Relaxed structures: amorphous Co38Fe31B17Al14

A learned potential made each cell by melting and quenching, and DFT then relaxed it at 0 K.

A cell of the glass, with its volume free (Al14B17Co37Fe30), relaxed in r2SCAN:
98
Lattice="10.1552 0 0 0 10.1552 0 0 0 10.1552" pbc="T T T"
Co 9.977 9.804 0.025
B 0.894 7.617 0.2
Fe 9.977 2.005 0.316
Fe 2.285 2.851 0.272
Fe 8.342 4.001 0.273
Fe 4.526 4.726 0.279
Al 0.665 4.667 0.511
Al 6.397 0.297 0.632
Fe 9.297 6.708 0.571
Co 4.923 7.319 0.844
Fe 2.767 8.477 0.886
Fe 6.97 6.096 1.027
Fe 8.016 8.604 1.067
B 6.363 4.029 1.299
Fe 4.61 2.556 1.535
Al 1.845 0.803 1.577
Co 7.415 2.316 1.679
B 3.51 6.219 1.8
Co 0.546 8.758 1.927
Co 2.715 4.404 2.003
Co 4.426 9.877 2.011
Fe 1.365 6.567 2.182
Al 9.197 0.526 2.347
Fe 0.2 2.92 2.365
Fe 9.208 5.256 2.466
Fe 5.19 5.307 2.563
Al 6.212 7.873 2.777
B 2.319 9.18 2.796
B 6.061 3.409 3.078
Fe 3.734 7.733 3.156
Co 6.958 10.058 3.172
Co 2.536 2.424 3.343
B 4.155 3.652 3.382
Al 8.953 7.979 3.354
B 3.29 0.513 3.49
Co 5.077 1.724 3.806
Co 1.056 0.222 3.875
Co 7.814 1.978 3.88
Al 1.08 4.722 3.913
Al 7.21 5.454 4.008
Co 3.224 5.68 4.098
Co 1.251 7.777 4.233
Co 8.99 3.802 4.327
B 2.721 9.263 4.504
Fe 4.979 9.51 4.617
Fe 0.608 2.37 4.75
Co 9.43 6.144 4.813
Fe 5.323 6.806 4.799
Co 8.968 0.013 4.885
Co 5.165 4.275 4.966
Co 7.23 8.208 5.163
Fe 2.786 1.047 5.427
Co 6.811 0.638 5.543
Co 3.411 7.799 5.588
Fe 6.979 3.203 5.669
Al 2.868 3.614 5.689
B 0.461 0.664 5.842
B 8.445 4.64 6.033
Fe 1.605 6.184 6.041
Co 9.522 8.16 6.068
Al 4.952 1.839 6.227
Co 0.333 4.207 6.333
Co 1.545 9.228 6.301
Co 8.98 2.033 6.481
Co 4.132 5.683 6.508
Co 6.749 5.818 6.506
Co 1.365 2.071 7.028
Al 5.521 8.219 6.989
Co 9.218 6.045 7.19
B 7.762 7.498 7.15
Fe 7.79 9.634 7.244
B 6.992 1.93 7.375
B 0.763 7.714 7.397
Fe 3.569 9.949 7.382
Fe 5.263 3.98 7.72
Fe 9.96 0.143 7.772
Co 3.461 2.149 7.949
Co 7.753 3.873 7.93
Al 3.052 7.286 7.87
Co 5.841 0.474 8.256
Al 2.641 4.492 8.302
Fe 10.147 3.331 8.491
Fe 0.881 6.187 8.661
Co 5.126 6.234 8.75
Fe 9.212 8.005 8.704
Co 7.553 6.136 8.863
Co 1.642 8.735 8.927
Co 8.241 1.553 8.966
Al 1.687 0.917 9.072
B 9.318 5.25 9.08
Fe 6.723 8.254 9.243
Co 4.38 8.749 9.294
B 8.151 9.752 9.365
Fe 6.146 2.582 9.603
B 4.121 2.938 9.577
B 6.436 4.666 9.559
Fe 4.016 0.835 9.995
Co 2.639 6.293 10.13

A cell of the glass, with its volume free (Al14B17Co39Fe32), relaxed in r2SCAN:
102
Lattice="10.3035 0 0 0 10.3035 0 0 0 10.3035" pbc="T T T"
Fe 4.334 10.186 0.037
B 2.054 10.058 0.253
Al 7.189 2.673 0.521
Co 1.168 8.174 0.74
Fe 6.164 8.63 0.83
Co 9.95 5.96 0.875
Fe 2.959 1.634 1.09
Al 10.111 10.046 1.052
Co 2.237 5.777 1.186
Fe 7.048 6.387 1.171
Al 3.522 8.205 1.248
Co 7.617 0.17 1.501
Fe 1.065 3.553 1.531
Fe 8.82 8.039 1.479
Fe 5.393 1.207 1.632
Co 9.392 2.005 1.611
Al 3.853 3.807 2.058
Al 8.786 4.337 2.09
Co 4.653 6.199 2.132
Fe 6.272 4.345 2.346
B 0.367 7.021 2.358
Co 1.103 1.195 2.461
Co 7.529 2.419 2.95
Co 5.054 9.15 2.878
Al 2.665 9.84 3.042
B 5.545 2.551 3.102
Fe 2.203 7.442 3.061
Co 0.627 5.048 3.166
Co 8.901 6.474 3.308
Co 7.707 8.869 3.344
Fe 9.15 0.543 3.543
Fe 0.138 8.837 3.47
Co 2.082 3.029 3.63
Al 6.536 6.782 3.607
Fe 3.882 1.585 3.801
B 4.984 5.069 3.839
Fe 2.817 5.366 3.797
Al 6.229 0.55 4.098
Co 9.999 2.784 4.05
Al 4.177 7.387 4.498
Al 7.989 4.548 4.661
Co 5.938 3.357 4.784
Fe 1.519 0.944 4.85
Al 0.668 6.631 4.856
Co 7.9 1.892 5.14
Co 2.15 8.472 5.242
Al 3.747 3.826 5.34
Co 6.104 8.491 5.37
Fe 4.102 9.858 5.351
Al 8.454 7.512 5.456
Co 8.108 9.9 5.513
B 9.778 1.26 5.568
Fe 1.199 4.067 5.6
Co 5.461 5.732 5.69
Fe 0.09 9.657 5.99
Co 2.816 6.132 6.23
B 7.089 3.117 6.435
Fe 3.581 1.622 6.527
Fe 9.245 3.082 6.54
Fe 9.531 5.41 6.464
Co 6.143 1.156 6.729
B 6.501 6.979 6.939
B 1.156 5.516 7.134
Co 0.485 7.554 7.065
Co 2.266 9.78 7.094
Fe 0.904 1.606 7.222
Co 5.294 3.451 7.207
Co 7.249 4.997 7.234
Fe 4.47 7.817 7.236
B 2.405 7.779 7.441
B 9.007 8.93 7.381
Fe 8.6 0.726 7.514
Co 6.836 9.057 7.534
Fe 2.951 3.683 7.648
Co 8.386 7.1 7.821
Co 4.58 10.154 7.875
Co 4.719 5.518 7.992
Fe 0.759 3.834 8.219
B 8.982 4.24 8.237
Co 7.451 2.792 8.433
B 9.572 2.426 8.493
Fe 2.397 6 8.728
Co 10.201 5.944 8.848
Fe 0.429 9.67 8.807
Co 2.645 0.955 8.877
Co 6.399 7.03 9.036
B 1.147 7.675 9.015
Al 4.795 2.156 9.194
Co 2.926 8.605 9.22
B 5.233 8.685 9.151
Co 6.536 0.441 9.375
Fe 8.263 9.079 9.492
Co 7.774 5.07 9.654
Co 8.826 1.133 9.821
B 9.914 7.783 9.812
B 8.435 6.945 9.907
Fe 0.853 1.748 10.034
Fe 2.978 3.921 10.007
Fe 4.354 6.602 10.015
Co 9.58 3.636 10.137
B 1.028 4.811 10.102
Fe 5.487 4.507 10.194

A cell of the glass, with its volume free (Al14B17Co37Fe30), relaxed in r2SCAN:
98
Lattice="10.1506 0 0 0 10.1506 0 0 0 10.1506" pbc="T T T"
Co 3.711 3.977 0.148
Fe 4.983 6.207 0.126
Co 10.104 6.172 0.061
Al 6.248 1.068 0.183
Al 1.289 4.186 0.157
Al 8.634 8.046 0.244
Fe 3.881 1.44 0.272
Co 7.364 5.856 0.347
Co 6.157 3.593 0.458
Co 8.281 1.935 0.943
Al 10.015 0.151 0.995
Co 1.8 1.907 1.066
B 3.117 5.565 1.29
Al 2.482 9.684 1.544
B 9.559 4.949 1.558
Co 7.608 9.833 1.614
Fe 3.78 7.551 1.652
Fe 5.025 9.706 1.741
B 4.602 3.036 1.864
Al 6.529 7.507 2.038
Fe 7.93 3.893 2.095
Fe 0.477 8.118 2.099
Fe 1.22 5.857 2.212
Fe 4.873 5.137 2.307
Co 8.74 6.61 2.336
Co 6.186 1.695 2.443
Al 0.1 2.697 2.535
Co 3.564 1.475 2.735
Fe 2.678 3.853 2.734
B 6.087 3.608 2.751
B 3.21 6.043 3.069
Fe 0.979 0.321 3.256
Co 8.473 1.163 3.441
Fe 8.912 9.001 3.446
Co 2.264 7.821 3.587
Co 6.461 9.591 3.647
Co 9.537 4.643 3.68
Co 3.895 9.427 3.794
Al 6.827 5.371 3.857
Fe 5.029 7.33 3.902
B 5.191 0.907 3.95
Co 4.83 3.008 4.167
Co 7.397 3.1 4.446
B 1.093 3.822 4.446
B 0.673 8.828 4.364
Co 1.76 1.985 4.497
Al 9.891 6.818 4.458
Co 7.393 7.526 4.463
Fe 1.923 5.636 4.69
B 2.849 3.664 4.869
Fe 4.253 5.22 4.909
B 7.81 9.87 5.061
Fe 3.734 1.135 5.357
Fe 9.691 2.798 5.371
Fe 9.869 0.181 5.478
B 8.135 1.486 5.522
Co 2.176 9.572 5.487
B 0.127 4.845 5.607
B 1.762 7.478 5.592
Co 3.737 7.619 5.735
Fe 8.298 5.184 5.944
Al 5.621 9.183 5.897
Fe 6.023 1.55 6.096
Fe 5.988 3.975 6.207
Co 8.657 8.053 6.215
B 0.491 8.465 6.167
Al 6.155 6.517 6.359
B 7.912 3.02 6.573
Co 3.74 3.145 6.609
Co 1.546 3.897 6.631
Al 1.571 1.349 6.812
Co 7.838 0.131 7.004
Co 2.854 5.884 7.038
Fe 0.511 6.468 7.042
Fe 9.471 1.689 7.516
Fe 2.209 8.441 7.646
Co 3.642 0.499 7.666
Co 9.576 4.114 7.725
Fe 4.661 7.718 7.958
Fe 7.239 8.306 8.04
Fe 4.798 5.163 8.123
Al 9.859 9.156 8.113
Fe 5.777 0.082 8.23
Co 7.056 4.541 8.22
B 2.868 4.291 8.314
Fe 8.558 6.306 8.299
Al 5.049 2.651 8.488
Co 7.504 2.279 8.55
B 6.375 6.553 8.723
Co 2.34 2.477 8.77
Co 1.727 0.22 9.295
Co 8.17 0.08 9.406
Fe 2.639 6.372 9.409
Co 0.005 2.14 9.655
Fe 3.771 9.023 9.683
Co 1.175 8.184 9.924
Co 8.779 4.025 9.959
Co 6.093 8.477 10.05

A cell of the glass, with its volume free (Al14B17Co39Fe32), relaxed in r2SCAN:
102
Lattice="10.2908 0 0 0 10.2908 0 0 0 10.2908" pbc="T T T"
Co 6.763 10.181 0.151
Co 9.847 6.492 0.425
Fe 0.597 8.974 0.411
Fe 8.148 2.119 0.497
B 10.285 1.497 0.553
Co 5.899 5.191 0.595
Co 8.451 8.477 0.577
B 7.321 6.678 0.879
B 4.119 7.054 0.922
Al 2.021 2.935 1.149
Fe 1.94 6.911 1.087
B 6.639 3.3 1.222
Fe 8.266 4.709 1.229
B 0.085 4.674 1.349
B 6.758 8.364 1.478
Co 8.967 0.297 1.737
Fe 4.592 3.143 1.685
Fe 6.032 1.186 1.833
Co 4.85 9.12 1.84
Co 3.515 0.955 2.004
Co 10.088 2.847 2.087
Co 3.557 5.227 2.063
Co 2.371 9.061 2.157
B 10.281 6.173 2.41
Fe 5.674 6.933 2.423
Al 0.935 0.711 2.557
B 3.593 7.3 2.568
Fe 10.053 8.387 2.556
Fe 8.155 6.952 2.722
Al 7.914 2.23 3.026
Co 7.38 9.466 3.004
Al 6.356 4.591 3.09
Co 1.793 6.858 3.331
Al 1.322 4.54 3.43
Fe 9.015 4.631 3.444
Fe 2.742 2.628 3.525
B 4.192 4.086 3.713
Co 5.369 2.423 3.768
Co 5.367 10.252 3.906
Al 2.969 0.274 4.271
Co 4.519 5.991 4.328
Co 3.644 8.324 4.281
Fe 9.117 0.294 4.477
Fe 10.063 2.576 4.479
Fe 10.104 6.374 4.608
Al 1.038 8.691 4.609
Fe 6.177 7.98 4.65
Co 8.772 8.25 4.715
Co 7.419 5.924 4.802
Fe 7.861 3.413 5.167
Al 6.537 1.348 5.48
Co 3.124 4.039 5.504
Al 2.356 6.381 5.505
Fe 5.6 4.192 5.64
Co 1.672 2.058 5.66
Co 4.12 1.756 5.792
Co 0.611 4.555 5.946
B 4.506 7.479 5.878
B 10.193 1.191 6.094
Co 7.167 9.486 6.064
Co 4.559 9.65 6.144
B 6.017 6.327 6.211
Co 1.726 10.083 6.313
Fe 0.417 7.263 6.805
Fe 8.069 7.326 6.807
Al 9.631 9.461 6.799
Co 7.828 5.009 6.96
Fe 4.202 5.78 6.966
Co 8.351 1.09 7.084
Fe 9.439 3.234 7.139
B 2.11 3.283 7.093
Co 2.93 8.096 7.213
Fe 6.757 2.872 7.467
Fe 4.288 3.147 7.645
Fe 5.592 7.946 7.652
Co 2.183 5.231 7.755
Fe 5.757 0.591 7.876
Al 3.204 0.65 7.961
Fe 0.579 1.472 8.05
B 0.81 3.843 8.219
Co 9.879 5.552 8.254
Fe 5.872 5.205 8.367
Co 7.471 9.181 8.453
Co 1.238 9.457 8.475
B 8.906 2.078 8.801
Co 9.543 8.059 8.779
B 7.409 1.226 8.987
Co 2.321 2.76 9.038
Al 1.487 7.188 9.024
Fe 7.743 6.603 9.141
Al 7.982 4.141 9.226
B 5.197 9.491 9.239
Co 3.822 6.621 9.281
Co 9.344 0.18 9.498
Co 5.921 2.723 9.715
Co 10.138 3.327 9.907
Al 3.925 4.311 9.855
Fe 1.52 4.988 10.019
Fe 3.236 8.906 9.998
Fe 4.357 1.013 10.12
Fe 5.774 7.742 10.094
Co 1.82 0.655 10.287
